Relaxed structures: I41/amd Sn(101) on Fm-3m TiN(100)

4 cells of Sn(101) on 9 of TiN(100), with [1-1-1] along [011]; the film is strained by +3.9% and +0.0% in the plane and −1.7% along its normal. The learned potential PET-MAD placed the film on the substrate, for up to three pairs of terminations. DFT then relaxed up to 6 Å on each side of the interface, with the rest of the substrate held and the rest of the film rigid, and the same atoms of each slab alone.

The interface (N54Sn40Ti54), relaxed in r2SCAN+rVV10:
148
Lattice="-8.9787 0 0 -2.9929 -8.9787 0 0 0 38.4" pbc="T T F"
N -8.977 -5.986 6.937
N -5.984 -5.986 6.937
N -2.992 -5.986 6.937
N -8.977 -2.993 6.937
N -5.984 -2.993 6.937
N -2.992 -2.993 6.937
N -8.977 0 6.937
N -5.984 0 6.937
N -2.991 0 6.937
Ti -10.475 -7.485 7.12
Ti -7.482 -7.485 7.12
Ti -4.489 -7.485 7.12
Ti -7.482 -4.492 7.12
Ti -4.489 -4.492 7.12
Ti -1.496 -4.492 7.12
Ti -7.482 -1.499 7.12
Ti -4.489 -1.499 7.12
Ti -1.496 -1.499 7.12
N -10.475 -7.484 9.101
N -7.482 -7.484 9.101
N -4.49 -7.484 9.101
Ti -8.981 -5.988 9.121
Ti -5.988 -5.988 9.121
Ti -2.995 -5.988 9.121
N -7.482 -4.491 9.101
N -4.49 -4.491 9.101
N -1.497 -4.491 9.101
Ti -8.981 -2.995 9.121
Ti -5.988 -2.995 9.121
Ti -2.995 -2.995 9.121
N -7.483 -1.498 9.101
N -4.49 -1.498 9.101
N -1.497 -1.498 9.101
Ti -5.988 -0.002 9.121
Ti -2.995 -0.002 9.121
Ti -0.002 -0.002 9.121
Ti -10.478 -7.482 11.201
Ti -7.485 -7.482 11.201
Ti -4.492 -7.482 11.201
N -8.979 -5.987 11.23
N -5.986 -5.987 11.23
N -2.993 -5.987 11.23
Ti -7.485 -4.49 11.201
Ti -4.492 -4.49 11.201
Ti -1.499 -4.49 11.201
N -8.979 -2.994 11.23
N -5.986 -2.994 11.23
N -2.993 -2.994 11.23
Ti -7.485 -1.497 11.201
Ti -4.492 -1.497 11.201
Ti -1.499 -1.497 11.201
N -5.986 -0.001 11.23
N -2.993 -0.001 11.23
N -0.001 -0.001 11.23
Ti -8.98 -8.977 13.343
N -10.477 -7.481 13.308
N -7.483 -7.481 13.301
N -4.49 -7.48 13.303
Ti -8.981 -5.982 13.35
Ti -5.989 -5.987 13.345
Ti -2.992 -5.982 13.349
N -7.482 -4.488 13.304
N -4.49 -4.489 13.302
N -1.498 -4.487 13.304
Ti -8.979 -2.99 13.344
Ti -5.986 -2.992 13.347
Ti -2.992 -2.99 13.347
N -7.483 -1.494 13.317
N -4.491 -1.495 13.305
N -1.496 -1.494 13.308
Ti -2.993 -0.002 13.35
Ti -2.995 -8.975 13.356
Ti -10.477 -7.493 15.433
Ti -7.487 -7.483 15.422
Ti -4.485 -7.479 15.419
Ti -7.477 -4.472 15.428
Ti -4.497 -4.483 15.418
Ti -1.495 -4.484 15.426
Ti -4.504 -1.488 15.428
Ti -1.482 -1.494 15.431
N -8.979 -8.972 15.466
N -2.994 -8.974 15.474
N -8.979 -5.983 15.471
N -5.988 -5.985 15.451
N -2.99 -5.98 15.46
N -8.98 -2.992 15.465
N -5.983 -2.989 15.461
N -2.992 -2.984 15.47
Ti -7.478 -1.493 15.457
N -2.991 -0.001 15.468
Ti -8.95 -8.937 17.517
Ti -3.023 -8.944 17.511
N -7.471 -7.476 17.518
N -4.497 -7.472 17.55
Ti -8.979 -5.981 17.482
Ti -5.984 -6.007 17.484
Ti -2.993 -5.962 17.492
N -7.475 -4.477 17.514
N -4.487 -4.497 17.522
N -1.506 -4.483 17.529
Ti -9.008 -3.023 17.507
Ti -5.943 -3.015 17.508
Ti -2.994 -2.97 17.49
N -4.498 -1.486 17.518
N -1.483 -1.5 17.548
Ti -2.989 -0.005 17.491
N -10.472 -7.475 17.555
N -7.485 -1.489 17.59
Sn -7.392 -1.57 20.043
Sn -6.766 -5.851 20.4
Sn -4.851 -3.525 20.425
Sn -8.345 -8.316 20.513
Sn -2.609 -5.646 20.546
Sn -9.112 -4.03 20.517
Sn -3.02 -1.169 20.49
Sn -3.573 -8.493 20.658
Sn -9.839 -7.099 22.706
Sn -5.341 -7.008 22.729
Sn -1.561 -2.607 22.703
Sn -6.158 -2.474 22.877
Sn -7.76 -4.985 23.3
Sn -8.504 -0.52 23.331
Sn -3.208 -5.01 23.427
Sn -4.002 -0.478 23.368
Sn -8.686 -8.03 25.419
Sn -4.197 -8.03 25.419
Sn -9.434 -3.541 25.419
Sn -4.945 -3.541 25.419
Sn -10.966 -6.07 26.125
Sn -6.476 -6.07 26.125
Sn -7.225 -1.58 26.125
Sn -2.735 -1.58 26.125
Sn -8.177 -4.625 28.272
Sn -3.688 -4.625 28.272
Sn -8.925 -0.136 28.272
Sn -4.436 -0.136 28.272
Sn -9.734 -7.134 28.822
Sn -5.244 -7.134 28.822
Sn -5.993 -2.645 28.822
Sn -1.503 -2.645 28.822
Sn -6.973 -5.651 30.911
Sn -2.484 -5.651 30.911
Sn -7.721 -1.161 30.911
Sn -3.232 -1.161 30.911
Sn -8.432 -8.244 31.359
Sn -3.943 -8.244 31.359
Sn -9.18 -3.755 31.359
Sn -4.691 -3.755 31.359

The strained slab of I41/amd Sn(101) alone (Sn40), relaxed in r2SCAN+rVV10:
40
Lattice="-8.9787 0 0 -2.9929 -8.9787 0 0 0 25.6" pbc="T T F"
Sn -6.682 -5.908 7.349
Sn -2.193 -5.908 7.349
Sn -7.431 -1.419 7.349
Sn -2.941 -1.419 7.349
Sn -8.145 -8.519 7.736
Sn -3.656 -8.519 7.736
Sn -8.893 -4.03 7.736
Sn -4.404 -4.03 7.736
Sn -9.798 -7.043 9.752
Sn -5.309 -7.043 9.752
Sn -6.057 -2.553 9.752
Sn -1.568 -2.553 9.752
Sn -7.668 -5.038 10.379
Sn -3.178 -5.038 10.379
Sn -8.416 -0.548 10.379
Sn -3.927 -0.548 10.379
Sn -8.641 -8.031 12.441
Sn -4.152 -8.031 12.441
Sn -9.39 -3.542 12.441
Sn -4.9 -3.542 12.441
Sn -10.921 -6.071 13.148
Sn -6.431 -6.071 13.148
Sn -7.18 -1.581 13.148
Sn -2.69 -1.581 13.148
Sn -8.132 -4.626 15.294
Sn -3.643 -4.626 15.294
Sn -8.881 -0.137 15.294
Sn -4.391 -0.137 15.294
Sn -9.689 -7.135 15.844
Sn -5.199 -7.135 15.844
Sn -5.948 -2.646 15.844
Sn -1.458 -2.646 15.844
Sn -6.928 -5.652 17.933
Sn -2.439 -5.652 17.933
Sn -7.676 -1.162 17.933
Sn -3.187 -1.162 17.933
Sn -8.387 -8.245 18.381
Sn -3.898 -8.245 18.381
Sn -9.135 -3.755 18.381
Sn -4.646 -3.755 18.381
